Relaxed structures from a DFT study of Sn substituting for Si at the (011) twin boundary in C54 TiSi2

They can include metastable forms and reference structures, such as a clean host or a free molecule. Learned potentials proposed many of the starting structures, and made any amorphous part.

A periodic cell (63 Si, 1 Sn and 32 Ti atoms), relaxed in r2SCAN:
96
Lattice="9.5577 0 0 4.7789 8.228 8.5215 4.7789 -8.228 8.5215" pbc="T T T"
Si 3.582 -0.726 2.13
Si 8.355 -0.725 2.121
Si 5.965 0.715 2.128
Si 10.746 0.717 2.13
Ti 8.357 2.046 2.128
Ti 3.578 2.053 2.132
Si 9.461 -2.734 4.161
Si 7.143 -1.326 4.246
Si 4.778 -2.792 4.251
Si 11.942 -1.348 4.259
Ti 4.77 -0.002 4.262
Ti 9.546 0.004 4.256
Si 7.158 1.334 4.259
Si 11.941 1.33 4.261
Si 4.772 2.773 4.264
Si 9.546 2.772 4.261
Ti 7.164 4.111 4.27
Ti 11.939 4.106 4.27
Si 3.629 -4.887 6.367
Si 8.313 -4.888 6.412
Si 5.969 -3.394 6.39
Sn 10.748 -3.41 6.39
Ti 3.624 -2.032 6.399
Ti 8.315 -2.032 6.378
Si 5.971 -0.721 6.389
Si 10.75 -0.617 6.39
Si 3.585 0.735 6.393
Si 8.354 0.735 6.388
Ti 5.97 2.052 6.389
Ti 10.749 2.071 6.389
Si 3.585 3.389 6.39
Si 8.357 3.389 6.39
Si 5.969 4.827 6.391
Si 10.748 4.826 6.391
Ti 8.358 6.157 6.388
Ti 13.139 6.157 6.39
Si 9.545 -6.913 8.528
Si 14.328 -6.909 8.521
Si 7.137 -5.466 8.537
Si 11.936 -5.455 8.515
Ti 14.334 -4.122 8.528
Si 7.162 -2.792 8.528
Si 4.795 -1.326 8.534
Si 9.554 -1.348 8.522
Ti 7.171 -0.001 8.521
Ti 11.952 0.005 8.526
Si 4.783 1.334 8.52
Si 9.558 1.33 8.517
Si 7.165 2.774 8.517
Si 11.95 2.772 8.52
Ti 4.777 4.111 8.512
Ti 9.559 4.106 8.512
Si 7.167 5.438 8.511
Si 11.937 5.45 8.509
Si 9.547 6.881 8.517
Si 14.329 6.884 8.517
Ti 7.158 8.216 8.524
Ti 11.937 8.223 8.517
Ti 9.509 -4.15 8.603
Si 12.038 -2.734 8.618
Si 8.359 -0.726 10.65
Ti 13.14 2.045 10.649
Ti 8.361 2.053 10.645
Si 5.962 3.387 10.632
Si 10.755 3.384 10.639
Si 8.373 4.837 10.623
Si 13.114 4.808 10.618
Ti 5.975 6.164 10.634
Ti 10.748 6.164 10.639
Si 10.758 -4.841 10.669
Si 15.523 -4.844 10.661
Si 8.345 -3.391 10.68
Si 13.161 -3.42 10.685
Ti 10.743 -2.065 10.665
Ti 15.528 -2.065 10.66
Si 13.145 -0.725 10.658
Si 5.973 0.715 10.653
Si 10.75 0.716 10.652
Ti 7.21 4.078 12.701
Si 9.553 -2.79 12.79
Si 14.34 -2.777 12.791
Si 7.17 -1.347 12.785
Si 11.945 -1.344 12.785
Ti 9.561 -0.012 12.78
Ti 14.34 -0.005 12.787
Si 7.176 1.315 12.772
Si 11.949 1.319 12.779
Si 9.58 2.762 12.765
Si 14.338 2.773 12.787
Ti 11.943 4.106 12.775
Si 15.529 -0.75 14.911
Si 10.75 -0.737 14.911
Si 8.364 0.698 14.91
Si 13.131 0.698 14.914
Ti 10.748 2.031 14.91
Ti 15.527 1.975 14.91

A periodic cell (127 Si, 1 Sn and 64 Ti atoms), relaxed in r2SCAN with the first 40 atoms held:
192
Lattice="9.5577 5.9227 0 -9.5577 5.9227 0 0 0 23.9105" pbc="T T T"
Ti -0.637 1.711 0
Ti -4.143 4.672 0
Ti 0.637 4.673 0
Ti 5.416 4.672 0
Ti -5.416 7.634 0
Ti -0.637 7.634 0
Ti 4.142 7.634 0
Ti 0.637 10.595 0
Si -3 2.649 1.154
Si 1.779 2.649 1.154
Si -6.558 5.611 1.154
Si -1.779 5.611 1.154
Si 3 5.611 1.154
Si 7.779 5.611 1.154
Si -3 8.572 1.154
Si 1.779 8.572 1.154
Si 0.604 0.649 1.992
Si -5.383 3.61 1.992
Si -0.604 3.61 1.992
Si 4.175 3.611 1.992
Si -4.175 6.572 1.992
Si 0.604 6.572 1.992
Si 5.383 6.572 1.992
Si -0.604 9.533 1.992
Si 0.604 0.649 21.918
Si -5.383 3.61 21.918
Si -0.604 3.61 21.918
Si 4.175 3.611 21.918
Si -4.175 6.572 21.918
Si 0.604 6.572 21.918
Si 5.383 6.572 21.918
Si -0.604 9.533 21.918
Si -3 2.649 22.756
Si 1.779 2.649 22.756
Si -6.558 5.611 22.756
Si -1.779 5.611 22.756
Si 3 5.611 22.756
Si 7.779 5.611 22.756
Si -3 8.572 22.756
Si 1.779 8.572 22.756
Ti -1.776 1.573 3.022
Ti -3 4.534 3.024
Ti 1.779 4.535 3.024
Ti 6.559 4.533 3.026
Ti -6.556 7.497 3.024
Ti -1.778 7.496 3.025
Ti 3.002 7.496 3.024
Ti 1.778 10.456 3.024
Si 0.59 2.506 3.971
Si -5.369 5.466 3.971
Si -0.59 5.466 3.972
Si 4.19 5.467 3.975
Si -4.186 8.426 3.977
Si 0.588 8.428 3.976
Si 5.371 8.426 3.97
Si -0.589 11.386 3.973
Si -1.786 3.516 5.013
Si 2.993 3.518 5.014
Si -7.771 6.477 5.013
Si -2.99 6.476 5.019
Si 1.785 6.48 5.012
Si 6.569 6.482 5.012
Si -1.787 9.435 5.022
Si 2.991 9.439 5.014
Ti -0.593 1.478 5.963
Ti -4.182 4.425 5.961
Ti 0.597 4.44 5.968
Ti 5.381 4.443 5.968
Ti -5.377 7.395 5.968
Ti -0.593 7.398 5.975
Ti 4.185 7.404 5.968
Ti 0.6 10.36 5.97
Si -2.988 2.392 6.921
Si 1.781 2.396 6.911
Si -1.781 5.35 6.92
Si -6.57 5.35 6.918
Si 2.98 5.378 6.921
Si 7.78 5.368 6.912
Si -2.99 8.321 6.944
Si 1.795 8.322 6.928
Si 4.133 3.434 7.907
Si -4.188 6.304 7.912
Si 0.594 0.451 7.96
Si -5.369 3.406 7.968
Si -0.585 3.404 7.963
Si 0.604 6.376 7.97
Si 5.359 6.38 7.967
Si -0.582 9.338 7.974
Ti -1.781 1.382 8.922
Ti -2.993 4.317 8.91
Ti 1.78 4.338 8.921
Ti 6.595 4.403 8.901
Ti -6.596 7.292 8.903
Ti -1.733 7.276 8.922
Ti 3.001 7.298 8.928
Ti 1.787 10.27 8.927
Si -0.555 5.235 9.944
Si 0.595 2.296 9.961
Si 4.172 5.248 9.971
Si -5.372 5.268 9.972
Sn -4.149 8.195 10.024
Si 0.623 8.218 9.957
Si 5.375 8.225 9.966
Si -0.572 11.222 9.954
Si -1.782 3.263 10.813
Si 2.915 3.265 10.849
Si -2.812 6.048 10.844
Si -7.775 6.231 10.819
Si 1.791 6.223 10.815
Si 6.567 6.242 10.815
Si -1.688 9.249 10.798
Si 3.001 9.19 10.806
Ti -0.636 1.246 11.97
Ti -4.156 4.19 11.979
Ti 0.624 4.202 11.976
Ti 5.409 4.27 12.019
Ti -0.624 7.164 11.964
Ti 4.141 7.16 11.969
Ti 0.637 10.127 11.962
Ti -5.49 7.108 12.064
Si -1.787 3.265 13.125
Si 3.003 3.284 13.145
Si -7.812 6.223 13.134
Si -3.033 6.219 13.131
Si 1.771 6.227 13.125
Si 6.565 6.252 13.127
Si -1.788 9.19 13.107
Si 2.986 9.184 13.118
Si 0.591 2.309 13.971
Si -5.396 5.237 13.991
Si -0.614 5.267 13.966
Si 4.162 5.286 13.979
Si -4.181 8.236 13.961
Si 0.595 8.229 13.962
Si 5.37 8.23 13.971
Si -0.615 11.184 13.961
Ti -1.783 1.385 15
Ti -3.008 4.338 15.001
Ti 1.767 4.345 15.004
Ti 6.552 4.345 14.99
Ti -6.564 7.303 14.989
Ti -1.787 7.306 14.986
Ti 2.99 7.308 15
Ti 1.77 10.258 15.001
Si 0.582 0.446 15.944
Si 0.58 6.374 15.947
Si -0.597 9.331 15.947
Si -5.375 3.405 15.955
Si -0.599 3.411 15.95
Si 4.182 3.406 15.952
Si -4.191 6.369 15.95
Si 5.364 6.373 15.952
Si -2.997 2.399 16.992
Si 1.783 2.395 16.988
Si -6.572 5.357 16.991
Si -1.793 5.361 16.989
Si 2.986 5.36 16.991
Si 7.765 5.357 16.989
Si -2.995 8.322 16.986
Si 1.78 8.32 16.993
Ti -0.6 1.474 17.944
Ti -4.186 4.441 17.942
Ti 0.593 4.441 17.94
Ti 5.371 4.441 17.94
Ti -5.378 7.397 17.945
Ti -0.601 7.398 17.946
Ti 4.179 7.396 17.948
Ti 0.592 10.364 17.94
Si -1.789 3.518 18.895
Si 2.989 3.517 18.895
Si -7.773 6.481 18.893
Si -2.994 6.481 18.894
Si 1.784 6.48 18.896
Si 6.564 6.48 18.894
Si -1.79 9.441 18.894
Si 2.989 9.44 18.896
Si 0.588 2.506 19.936
Si -5.371 5.467 19.937
Si -0.592 5.467 19.937
Si 4.187 5.466 19.937
Si -4.19 8.43 19.936
Si 0.589 8.43 19.936
Si 5.368 8.429 19.937
Si -0.592 11.389 19.937
Ti -1.779 1.574 20.885
Ti -3.002 4.533 20.888
Ti 1.777 4.533 20.888
Ti 6.556 4.533 20.888
Ti -6.558 7.498 20.885
Ti -1.779 7.497 20.885
Ti 3 7.497 20.885
Ti 1.777 10.456 20.888

A periodic cell (127 Si, 1 Sn and 64 Ti atoms), relaxed in r2SCAN with the first 40 atoms held:
192
Lattice="9.5577 5.9227 0 -9.5577 5.9227 0 0 0 23.9105" pbc="T T T"
Ti -0.637 1.711 0
Ti -4.143 4.672 0
Ti 0.637 4.673 0
Ti 5.416 4.672 0
Ti -5.416 7.634 0
Ti -0.637 7.634 0
Ti 4.142 7.634 0
Ti 0.637 10.595 0
Si -3 2.649 1.154
Si 1.779 2.649 1.154
Si -6.558 5.611 1.154
Si -1.779 5.611 1.154
Si 3 5.611 1.154
Si 7.779 5.611 1.154
Si -3 8.572 1.154
Si 1.779 8.572 1.154
Si 0.604 0.649 1.992
Si -5.383 3.61 1.992
Si -0.604 3.61 1.992
Si 4.175 3.611 1.992
Si -4.175 6.572 1.992
Si 0.604 6.572 1.992
Si 5.383 6.572 1.992
Si -0.604 9.533 1.992
Si 0.604 0.649 21.918
Si -5.383 3.61 21.918
Si -0.604 3.61 21.918
Si 4.175 3.611 21.918
Si -4.175 6.572 21.918
Si 0.604 6.572 21.918
Si 5.383 6.572 21.918
Si -0.604 9.533 21.918
Si -3 2.649 22.756
Si 1.779 2.649 22.756
Si -6.558 5.611 22.756
Si -1.779 5.611 22.756
Si 3 5.611 22.756
Si 7.779 5.611 22.756
Si -3 8.572 22.756
Si 1.779 8.572 22.756
Ti -1.779 1.574 3.022
Ti -3.003 4.534 3.02
Ti 1.777 4.535 3.023
Ti 6.557 4.534 3.023
Ti -6.558 7.497 3.025
Ti -1.78 7.497 3.023
Ti 2.999 7.497 3.025
Ti 1.776 10.456 3.023
Si 0.589 2.506 3.971
Si -5.371 5.465 3.969
Si -0.593 5.467 3.97
Si 4.188 5.467 3.972
Si -4.19 8.43 3.975
Si 0.585 8.429 3.976
Si 5.368 8.43 3.972
Si -0.592 11.39 3.973
Si -1.791 3.518 5.009
Si 2.987 3.519 5.014
Si -7.773 6.477 5.014
Si -2.997 6.474 5.01
Si 1.781 6.479 5.014
Si 6.565 6.483 5.013
Si -1.788 9.44 5.016
Si 2.986 9.443 5.015
Ti -0.599 1.481 5.962
Ti -4.189 4.438 5.965
Ti 0.591 4.439 5.967
Ti 5.37 4.447 5.974
Ti -5.383 7.397 5.963
Ti -0.603 7.396 5.972
Ti 4.175 7.407 5.963
Ti 0.593 10.361 5.971
Si -2.993 2.405 6.917
Si 1.785 2.404 6.917
Si -1.794 5.345 6.91
Si -6.571 5.355 6.922
Si 2.977 5.37 6.92
Si 7.776 5.373 6.916
Si -3.003 8.318 6.909
Si 1.784 8.32 6.924
Si 0.603 0.454 7.942
Si 4.155 3.418 7.946
Si -5.372 3.412 7.966
Si -0.59 3.409 7.965
Si -4.2 6.363 7.956
Si 0.593 6.366 7.964
Si 5.352 6.403 7.957
Si -0.596 9.328 7.972
Ti 6.507 4.378 8.844
Ti -1.789 1.392 8.916
Ti -2.999 4.346 8.921
Ti 1.775 4.337 8.917
Ti -6.568 7.305 8.914
Ti -1.783 7.253 8.863
Ti 2.994 7.307 8.922
Ti 1.781 10.264 8.925
Si 4.168 5.264 9.945
Si -4.248 8.208 9.9
Si -0.519 11.279 9.924
Si 0.601 2.305 9.959
Si -5.381 5.266 9.958
Si -0.596 5.257 9.961
Si 0.641 8.184 9.955
Si 5.375 8.233 9.96
Si -1.785 3.267 10.804
Si 2.986 3.274 10.81
Si -7.752 6.24 10.811
Si -2.995 6.238 10.8
Si 1.806 6.204 10.811
Si 6.548 6.231 10.795
Si 3.008 9.195 10.807
Sn -1.841 9.192 10.855
Ti -0.635 1.245 11.961
Ti -4.14 4.208 11.959
Ti 0.631 4.197 11.964
Ti 5.339 4.239 11.991
Ti -0.592 7.093 12.016
Ti -5.406 7.171 11.963
Ti 4.144 7.155 11.963
Ti 0.677 10.141 11.981
Si -1.784 3.263 13.114
Si 2.999 3.27 13.121
Si -7.766 6.238 13.12
Si -2.989 6.233 13.117
Si 1.798 6.205 13.123
Si 6.563 6.222 13.111
Si 3.017 9.194 13.118
Si -1.661 9.146 13.316
Si 0.6 2.304 13.963
Si -0.595 5.239 13.977
Si -5.374 5.269 13.957
Si 4.166 5.272 13.982
Si -4.165 8.234 13.961
Si 0.649 8.201 13.981
Si 5.387 8.224 13.957
Si -0.587 11.222 13.958
Ti -1.781 1.383 14.994
Ti -2.996 4.339 14.995
Ti 1.78 4.33 15.005
Ti 6.547 4.351 15.011
Ti -6.554 7.304 14.993
Ti -1.77 7.265 15.03
Ti 3.005 7.306 15
Ti 1.786 10.264 14.995
Si -5.362 3.41 15.947
Si -4.19 6.366 15.949
Si 0.593 0.444 15.952
Si -0.587 3.401 15.954
Si 4.189 3.401 15.954
Si 0.604 6.36 15.957
Si 5.369 6.382 15.95
Si -0.585 9.317 15.96
Si -2.988 2.398 16.992
Si 1.79 2.393 16.991
Si -1.785 5.345 17
Si -6.564 5.354 16.99
Si 2.995 5.355 16.994
Si 7.774 5.356 16.991
Si -2.996 8.317 16.995
Si 1.795 8.319 16.995
Ti -0.594 1.47 17.946
Ti -4.18 4.438 17.943
Ti 0.599 4.435 17.945
Ti 5.377 4.441 17.941
Ti -5.374 7.393 17.947
Ti -0.594 7.394 17.944
Ti 4.184 7.398 17.947
Ti 0.599 10.362 17.942
Si -1.784 3.512 18.901
Si 2.994 3.514 18.897
Si -7.768 6.478 18.895
Si -2.991 6.477 18.896
Si 1.79 6.477 18.896
Si 6.569 6.48 18.895
Si -1.785 9.438 18.897
Si 2.995 9.44 18.898
Si 0.592 2.503 19.938
Si -5.367 5.466 19.938
Si -0.59 5.465 19.938
Si 4.19 5.466 19.937
Si -4.187 8.428 19.937
Si 0.592 8.427 19.936
Si 5.371 8.427 19.939
Si -0.589 11.388 19.938
Ti -1.776 1.573 20.887
Ti -3 4.532 20.89
Ti 1.779 4.532 20.888
Ti 6.558 4.533 20.888
Ti -6.555 7.496 20.886
Ti -1.777 7.496 20.886
Ti 3.002 7.496 20.887
Ti 1.779 10.455 20.889

A periodic cell (128 Si and 64 Ti atoms), relaxed in r2SCAN with the first 40 atoms held:
192
Lattice="9.5577 5.9227 0 -9.5577 5.9227 0 0 0 23.9105" pbc="T T T"
Ti -0.637 1.711 0
Ti -4.143 4.672 0
Ti 0.637 4.673 0
Ti 5.416 4.672 0
Ti -5.416 7.634 0
Ti -0.637 7.634 0
Ti 4.142 7.634 0
Ti 0.637 10.595 0
Si -3 2.649 1.154
Si 1.779 2.649 1.154
Si -6.558 5.611 1.154
Si -1.779 5.611 1.154
Si 3 5.611 1.154
Si 7.779 5.611 1.154
Si -3 8.572 1.154
Si 1.779 8.572 1.154
Si 0.604 0.649 1.992
Si -5.383 3.61 1.992
Si -0.604 3.61 1.992
Si 4.175 3.611 1.992
Si -4.175 6.572 1.992
Si 0.604 6.572 1.992
Si 5.383 6.572 1.992
Si -0.604 9.533 1.992
Si 0.604 0.649 21.918
Si -5.383 3.61 21.918
Si -0.604 3.61 21.918
Si 4.175 3.611 21.918
Si -4.175 6.572 21.918
Si 0.604 6.572 21.918
Si 5.383 6.572 21.918
Si -0.604 9.533 21.918
Si -3 2.649 22.756
Si 1.779 2.649 22.756
Si -6.558 5.611 22.756
Si -1.779 5.611 22.756
Si 3 5.611 22.756
Si 7.779 5.611 22.756
Si -3 8.572 22.756
Si 1.779 8.572 22.756
Ti -1.779 1.574 3.028
Ti -3 4.534 3.027
Ti 1.779 4.534 3.028
Ti 6.557 4.534 3.028
Ti -6.558 7.497 3.028
Ti -1.779 7.497 3.028
Ti 3 7.497 3.028
Ti 1.779 10.457 3.027
Si 0.589 2.506 3.98
Si -5.369 5.467 3.978
Si -0.59 5.467 3.978
Si 4.189 5.467 3.978
Si -4.19 8.428 3.98
Si 0.589 8.429 3.98
Si 5.368 8.428 3.98
Si -0.59 11.389 3.978
Si -1.788 3.519 5.023
Si 2.99 3.519 5.023
Si -7.77 6.479 5.023
Si -2.991 6.479 5.023
Si 1.787 6.479 5.023
Si 6.566 6.479 5.023
Si -1.789 9.441 5.023
Si 2.99 9.441 5.023
Ti -0.597 1.476 5.977
Ti -4.184 4.439 5.978
Ti 0.595 4.439 5.978
Ti 5.373 4.44 5.978
Ti -5.376 7.399 5.977
Ti -0.597 7.399 5.977
Ti 4.182 7.399 5.977
Ti 0.595 10.362 5.978
Si -2.992 2.398 6.931
Si 1.786 2.397 6.931
Si -6.569 5.36 6.932
Si -1.79 5.36 6.932
Si 2.989 5.359 6.932
Si 7.768 5.359 6.932
Si -2.993 8.32 6.931
Si 1.786 8.32 6.931
Si 0.588 0.449 7.976
Si -5.371 3.41 7.974
Si -0.592 3.41 7.974
Si 4.187 3.41 7.974
Si -4.191 6.372 7.976
Si 0.588 6.372 7.976
Si 5.366 6.373 7.976
Si -0.592 9.333 7.974
Ti -1.781 1.382 8.927
Ti -3.002 4.342 8.927
Ti 1.776 4.342 8.927
Ti 6.555 4.342 8.927
Ti -6.56 7.305 8.927
Ti -1.781 7.305 8.927
Ti 2.998 7.305 8.928
Ti 1.777 10.265 8.927
Si 0.601 2.304 9.961
Si -5.384 5.266 9.961
Si -0.606 5.266 9.961
Si 4.173 5.266 9.961
Si -4.178 8.228 9.961
Si 0.601 8.228 9.961
Si 5.379 8.228 9.961
Si -0.606 11.188 9.961
Si -1.782 3.267 10.802
Si 2.997 3.267 10.802
Si -7.78 6.229 10.802
Si -3.001 6.229 10.802
Si 1.777 6.229 10.802
Si 6.556 6.229 10.802
Si -1.782 9.191 10.802
Si 2.997 9.19 10.802
Ti -0.639 1.243 11.957
Ti -4.145 4.205 11.956
Ti 0.634 4.204 11.955
Ti 5.413 4.205 11.956
Ti -5.418 7.165 11.957
Ti -0.639 7.165 11.957
Ti 4.139 7.165 11.957
Ti 0.634 10.127 11.955
Si -1.781 3.268 13.11
Si 2.998 3.268 13.109
Si -7.781 6.228 13.11
Si -3.002 6.228 13.11
Si 1.776 6.228 13.11
Si 6.555 6.228 13.11
Si -1.781 9.191 13.11
Si 2.998 9.191 13.109
Si -5.386 5.267 13.949
Si -0.607 5.267 13.949
Si 4.172 5.267 13.949
Si -0.607 11.19 13.949
Si 0.601 2.305 13.95
Si -4.178 8.228 13.95
Si 0.601 8.228 13.95
Si 5.38 8.228 13.95
Ti -1.781 1.383 14.982
Ti -3.003 4.341 14.985
Ti 1.776 4.342 14.984
Ti 6.555 4.342 14.985
Ti -6.56 7.306 14.982
Ti -1.781 7.306 14.982
Ti 2.997 7.306 14.982
Ti 1.776 10.265 14.984
Si 0.587 0.449 15.935
Si -5.371 3.41 15.936
Si -0.592 3.41 15.936
Si 4.187 3.41 15.936
Si -4.192 6.372 15.935
Si 0.587 6.372 15.935
Si 5.366 6.372 15.935
Si -0.592 9.332 15.936
Si -2.993 2.398 16.979
Si 1.786 2.398 16.979
Si -6.569 5.358 16.98
Si -1.79 5.358 16.98
Si 2.989 5.358 16.98
Si 7.768 5.358 16.98
Si -2.993 8.321 16.979
Si 1.786 8.321 16.979
Ti -0.597 1.475 17.935
Ti -4.185 4.441 17.931
Ti 0.594 4.441 17.931
Ti 5.373 4.441 17.931
Ti -5.376 7.398 17.935
Ti -0.597 7.398 17.935
Ti 4.182 7.398 17.935
Ti 0.594 10.364 17.931
Si -1.788 3.518 18.888
Si 2.99 3.518 18.888
Si -7.771 6.481 18.887
Si -2.992 6.481 18.887
Si 1.787 6.481 18.887
Si 6.566 6.481 18.887
Si -1.788 9.441 18.888
Si 2.991 9.441 18.888
Si 0.589 2.507 19.931
Si -5.369 5.467 19.931
Si -0.59 5.467 19.931
Si 4.189 5.467 19.931
Si -4.19 8.429 19.931
Si 0.589 8.43 19.93
Si 5.368 8.43 19.931
Si -0.59 11.39 19.931
Ti -1.779 1.575 20.882
Ti -3 4.533 20.885
Ti 1.778 4.533 20.885
Ti 6.557 4.533 20.884
Ti -6.557 7.497 20.882
Ti -1.779 7.497 20.882
Ti 3 7.497 20.882
Ti 1.779 10.456 20.885

A slab (127 Si, 1 Sn and 64 Ti atoms), relaxed in r2SCAN with the first 40 atoms held:
192
Lattice="9.5577 5.9227 0 -9.5577 5.9227 0 0 0 36.36" pbc="T T F"
Si 0.636 0.672 14.702
Si -5.349 3.63 14.705
Si -0.57 3.63 14.705
Si 4.209 3.63 14.705
Si -4.143 6.595 14.702
Si 0.636 6.595 14.702
Si 5.415 6.595 14.702
Si -0.57 9.553 14.705
Si -2.964 2.669 15.547
Si 1.815 2.669 15.547
Si -6.527 5.633 15.548
Si -1.748 5.633 15.548
Si 3.031 5.633 15.548
Si 7.81 5.633 15.548
Si -2.964 8.592 15.547
Si 1.815 8.592 15.547
Ti -0.604 1.732 16.701
Ti -4.108 4.691 16.7
Ti 0.671 4.692 16.7
Ti 5.45 4.691 16.7
Ti -5.383 7.656 16.701
Ti -0.604 7.655 16.701
Ti 4.175 7.655 16.701
Ti 0.671 10.614 16.7
Si -2.963 2.673 17.856
Si 1.816 2.673 17.856
Si -6.526 5.635 17.856
Si -1.747 5.635 17.856
Si 3.032 5.635 17.856
Si 7.811 5.635 17.856
Si -2.963 8.596 17.856
Si 1.816 8.596 17.856
Si 0.637 0.671 18.694
Si -5.348 3.632 18.695
Si -0.569 3.632 18.695
Si 4.21 3.632 18.695
Si -4.142 6.594 18.694
Si 0.637 6.594 18.694
Si 5.416 6.594 18.694
Si -0.569 9.555 18.695
Sn -4.513 8.466 6.222
Si -0.191 3.094 6.513
Si -0.213 9.035 6.51
Si 4.551 8.993 6.495
Si 4.254 5.147 6.93
Si -5.442 5.329 6.936
Si -0.682 5.351 6.917
Si -0.578 11.31 6.872
Ti -2.971 4.294 7.749
Ti 6.704 4.315 7.741
Ti -1.745 1.405 7.811
Ti 1.792 4.342 7.785
Ti -6.612 7.318 7.802
Ti 3.051 7.257 7.803
Ti -1.8 7.381 7.764
Ti 1.831 10.212 7.753
Si 4.197 3.395 8.735
Si 5.461 6.341 8.714
Si -4.114 6.369 8.7
Si 0.65 6.365 8.73
Si -5.343 3.376 8.816
Si -0.573 3.408 8.825
Si -8.899 6.322 8.77
Si -0.534 9.322 8.829
Si -2.965 2.439 9.726
Si 1.798 2.446 9.738
Si -6.504 5.357 9.729
Si -1.739 5.377 9.713
Si 7.846 5.361 9.749
Si -2.963 8.372 9.731
Si 1.826 8.355 9.71
Si 3.041 5.351 9.758
Ti -0.569 1.485 10.718
Ti -4.135 4.47 10.723
Ti 0.637 4.481 10.728
Ti 5.419 4.462 10.716
Ti -5.345 7.408 10.691
Ti -0.563 7.406 10.711
Ti 4.22 7.393 10.695
Ti 0.657 10.381 10.74
Si -1.758 3.534 11.685
Si 3.024 3.521 11.689
Si -7.728 6.507 11.669
Si -2.954 6.506 11.671
Si 1.835 6.504 11.675
Si 6.608 6.499 11.669
Si -1.756 9.447 11.687
Si 3.029 9.44 11.685
Si 0.622 2.521 12.721
Si -5.333 5.477 12.723
Si -0.555 5.483 12.726
Si 4.224 5.477 12.718
Si -4.161 8.441 12.713
Si 0.626 8.438 12.723
Si 5.4 8.439 12.716
Si -0.555 11.402 12.726
Ti -1.749 1.594 13.668
Ti -2.967 4.556 13.67
Ti 1.814 4.553 13.675
Ti 6.591 4.552 13.671
Ti -6.527 7.513 13.672
Ti -1.748 7.516 13.67
Ti 3.032 7.515 13.673
Ti 1.814 10.476 13.67
Ti -1.744 1.595 19.729
Ti -2.967 4.556 19.727
Ti 1.813 4.557 19.727
Ti 6.591 4.557 19.727
Ti -6.523 7.518 19.729
Ti -1.744 7.518 19.729
Ti 3.034 7.518 19.729
Ti 1.813 10.479 19.727
Si 0.624 2.529 20.683
Si -5.335 5.487 20.682
Si -0.555 5.488 20.682
Si 4.223 5.488 20.682
Si -4.155 8.452 20.683
Si 0.624 8.452 20.684
Si 5.402 8.452 20.683
Si -0.555 11.41 20.682
Si -1.756 3.541 21.725
Si 3.023 3.541 21.724
Si -7.737 6.497 21.721
Si -2.958 6.497 21.721
Si 1.821 6.497 21.721
Si 6.6 6.497 21.721
Si -1.756 9.463 21.725
Si 3.023 9.463 21.724
Ti -0.562 1.498 22.678
Ti -4.153 4.46 22.681
Ti 0.626 4.46 22.681
Ti 5.405 4.46 22.681
Ti -5.341 7.421 22.679
Ti -0.562 7.42 22.678
Ti 4.217 7.42 22.678
Ti 0.626 10.383 22.681
Si -2.954 2.422 23.634
Si 1.825 2.422 23.634
Si -6.538 5.382 23.639
Si -1.76 5.382 23.639
Si 3.019 5.382 23.639
Si 7.798 5.382 23.639
Si -2.954 8.345 23.635
Si 1.825 8.345 23.634
Si 0.633 0.457 24.667
Si -5.336 3.437 24.684
Si -0.557 3.437 24.684
Si 4.222 3.437 24.684
Si -4.146 6.379 24.668
Si 0.633 6.379 24.667
Si 5.412 6.379 24.668
Si -0.557 9.36 24.684
Ti -1.743 1.41 25.631
Ti -6.522 7.332 25.63
Ti -1.743 7.332 25.631
Ti 3.036 7.332 25.631
Ti -2.955 4.339 25.654
Ti 1.823 4.339 25.654
Ti 6.602 4.339 25.654
Ti 1.823 10.262 25.654
Si 0.665 2.294 26.633
Si -5.355 5.305 26.632
Si -0.576 5.305 26.633
Si 4.202 5.305 26.632
Si -4.114 8.217 26.633
Si 0.664 8.217 26.633
Si 5.443 8.217 26.633
Si -0.576 11.227 26.633
Si -7.723 6.259 27.54
Si -2.944 6.259 27.54
Si 1.834 6.259 27.54
Si 6.613 6.259 27.54
Si -1.721 3.275 27.624
Si 3.057 3.275 27.624
Si -1.722 9.198 27.624
Si 3.057 9.198 27.624
Ti -0.564 1.225 28.611
Ti -4.158 4.274 28.557
Ti 0.621 4.274 28.557
Ti 5.399 4.274 28.557
Ti -5.343 7.148 28.611
Ti -0.564 7.148 28.611
Ti 4.215 7.148 28.611
Ti 0.62 10.197 28.557
Si -3.042 2.277 29.452
Si 1.737 2.277 29.452
Si -3.042 8.2 29.452
Si 1.737 8.2 29.452
Si -7.384 5.938 29.86
Si -2.606 5.939 29.86
Si 2.174 5.939 29.86
Si 6.953 5.939 29.86
